Relaxed surfaces of YBi2O4Cl (P4/mmm)

Miller indices refer to the conventional cell with roughly a = 3.9 Å, c = 9.0 Å. A slab's termination, or an adsorbate's site, needn't be the most stable one. Unless it was free, the lattice is the bulk crystal's, which may come from another functional.

A (001) slab (8 Bi, 4 Cl, 16 O and 4 Y atoms), relaxed in r2SCAN:
32
Lattice="5.4592 0 0 0 5.4592 0 0 0 33.2614" pbc="T T F"
Cl 0 0 7.993
Bi 2.73 0 9.648
Bi 0 2.73 9.648
O 1.379 1.379 10.764
O 4.08 1.379 10.764
O 1.379 4.08 10.764
O 4.08 4.08 10.764
Y 0 0 12.132
Y 2.73 2.73 12.156
O 1.361 1.361 13.524
O 4.098 1.361 13.524
O 1.361 4.098 13.524
O 4.098 4.098 13.524
Bi 2.73 0 14.633
Bi 0 2.73 14.633
Cl 0 0 16.64
Cl 2.73 2.73 16.622
Bi 2.73 0 18.629
Bi 0 2.73 18.629
O 1.368 1.368 19.737
O 4.091 1.368 19.737
O 1.368 4.091 19.737
O 4.091 4.091 19.737
Y 0 0 21.105
Y 2.73 2.73 21.13
O 1.35 1.35 22.498
O 4.109 1.35 22.498
O 1.35 4.109 22.498
O 4.109 4.109 22.498
Bi 2.73 0 23.613
Bi 0 2.73 23.613
Cl 2.73 2.73 25.269

A (001) slab (4 Bi, 2 Cl, 8 O and 2 Y atoms), relaxed in r2SCAN with the first 6 atoms held:
16
Lattice="3.8602 0 0 0 3.8602 0 0 0 31.2611" pbc="T T F"
Y 0 0 12.14
O 1.93 0 13.522
O 0 1.93 13.522
Bi 1.93 1.93 14.63
Cl 0 0 16.631
Bi 1.93 1.93 18.631
Cl 0 0 8.156
Bi 1.93 1.93 9.649
O 1.93 0 10.834
O 0 1.93 10.834
O 1.93 0 19.783
O 0 1.93 19.783
Y 0 0 21.078
O 1.93 0 22.555
O 0 1.93 22.555
Bi 1.93 1.93 23.579
